Relaxed structures: P42/ncm AuBr(001) on C2/m Ga2O3(100)

2 cells of AuBr(001) on 2 of Ga2O3(100), with [1-10] along [001]; the film is strained by +2.8% and −1.8% in the plane and −0.1% along its normal. The learned potential PET-MAD placed the film on the substrate, for up to three pairs of terminations. DFT then relaxed up to 6 Å on each side of the interface, with the rest of the substrate held and the rest of the film rigid, and the same atoms of each slab alone.

The interface (12 Au, 12 Br, 32 Ga and 48 O atoms), relaxed in r2SCAN+rVV10:
104
Lattice="0 5.807 0 -6.0793 0 0 0 0 56" pbc="T T F"
O -4.562 1.219 7.382
O -1.522 1.219 7.382
O -4.56 4.522 7.4
O -1.52 4.522 7.4
Ga -3.042 5.777 7.659
Ga -0.002 5.777 7.659
Ga -4.56 2.866 8.259
Ga -1.52 2.866 8.259
O -3.04 2.854 9.321
O 0 2.854 9.321
O -3.04 5.8 9.549
O 0 5.8 9.549
Ga -4.559 5.769 10.564
Ga -1.52 5.769 10.564
Ga -3.042 2.958 11.27
Ga -0.002 2.958 11.27
O -4.561 4.153 11.405
O -1.522 4.153 11.405
O -4.561 1.573 11.474
O -1.521 1.573 11.474
O -3.04 2.749 13.293
O 0 2.749 13.293
O -3.04 0.141 13.382
O 0 0.141 13.382
Ga -4.559 1.353 13.461
Ga -1.52 1.353 13.461
Ga -3.04 4.341 14.269
Ga 0 4.341 14.269
O -4.559 4.299 15.308
O -1.52 4.299 15.308
O -4.559 1.485 15.392
O -1.52 1.485 15.392
Ga -3.04 1.442 16.43
Ga 0 1.442 16.43
Ga -4.559 4.431 17.238
Ga -1.52 4.431 17.238
O -3.04 5.643 17.318
O 0 5.643 17.318
O -3.04 3.035 17.406
O 0 3.035 17.406
O -4.559 4.206 19.235
O -1.52 4.206 19.235
O -4.559 1.599 19.323
O -1.52 1.599 19.323
Ga -3.04 2.811 19.403
Ga 0 2.811 19.403
Ga -4.559 5.799 20.21
Ga -1.52 5.799 20.21
O -3.04 5.756 21.249
O 0 5.756 21.249
O -3.04 2.943 21.333
O 0 2.943 21.333
Ga -4.559 2.9 22.372
Ga -1.52 2.9 22.372
Ga -3.04 0.081 23.18
Ga 0 0.081 23.18
O -4.559 1.293 23.259
O -1.52 1.293 23.259
O -4.559 4.492 23.348
O -1.52 4.492 23.348
O -6.079 3.086 25.239
O -3.038 3.086 25.241
O -6.079 5.667 25.168
O -3.038 5.667 25.169
Ga -4.558 4.282 25.362
Ga -1.519 4.283 25.363
Ga -6.079 1.472 26.083
Ga -3.036 1.472 26.085
O -4.558 1.439 27.097
O -1.517 1.439 27.103
O -4.56 4.385 27.308
O -1.519 4.386 27.311
Ga -6.078 4.374 28.369
Ga -3.04 4.374 28.369
Ga -4.557 1.463 28.988
Ga -1.515 1.464 28.998
O -6.075 0.211 29.248
O -3.04 0.21 29.244
O -6.074 2.721 29.23
O -3.041 2.72 29.225
Br -2.02 1.485 32.134
Br -5.013 4.384 32.081
Au -4.957 0.026 34.086
Au -1.911 0.028 34.131
Au -4.956 2.938 34.086
Au -1.91 2.942 34.131
Br -4.922 1.482 36.085
Br -1.871 4.388 36.133
Br -1.874 1.486 38.39
Br -4.914 4.389 38.39
Au -3.395 1.492 40.343
Au -0.357 1.491 40.346
Au -3.397 4.395 40.346
Au -0.355 4.396 40.343
Br -4.915 1.493 42.297
Br -1.876 4.396 42.297
Br -1.879 1.487 44.581
Br -4.919 4.391 44.581
Au -4.919 0.038 46.582
Au -1.878 0.035 46.585
Au -4.917 2.939 46.585
Au -1.879 2.942 46.582
Br -4.919 1.488 48.596
Br -1.88 4.391 48.596

The strained slab of P42/ncm AuBr(001) alone (12 Au and 12 Br atoms), relaxed in r2SCAN+rVV10:
24
Lattice="0 5.807 0 -6.0793 0 0 0 0 30.24" pbc="T T F"
Br -1.908 1.483 6.87
Br -4.943 4.391 6.866
Au -4.93 0.035 8.878
Au -1.891 0.034 8.884
Au -4.93 2.942 8.88
Au -1.891 2.935 8.881
Br -4.914 1.488 10.882
Br -1.88 4.386 10.885
Br -1.871 1.49 13.168
Br -4.911 4.393 13.168
Au -3.392 1.496 15.12
Au -0.354 1.495 15.124
Au -3.393 4.399 15.124
Au -0.352 4.4 15.12
Br -4.912 1.497 17.075
Br -1.873 4.401 17.075
Br -1.876 1.491 19.358
Br -4.916 4.395 19.358
Au -4.915 0.043 21.36
Au -1.875 0.04 21.362
Au -4.914 2.943 21.362
Au -1.876 2.946 21.36
Br -4.916 1.492 23.374
Br -1.877 4.396 23.374
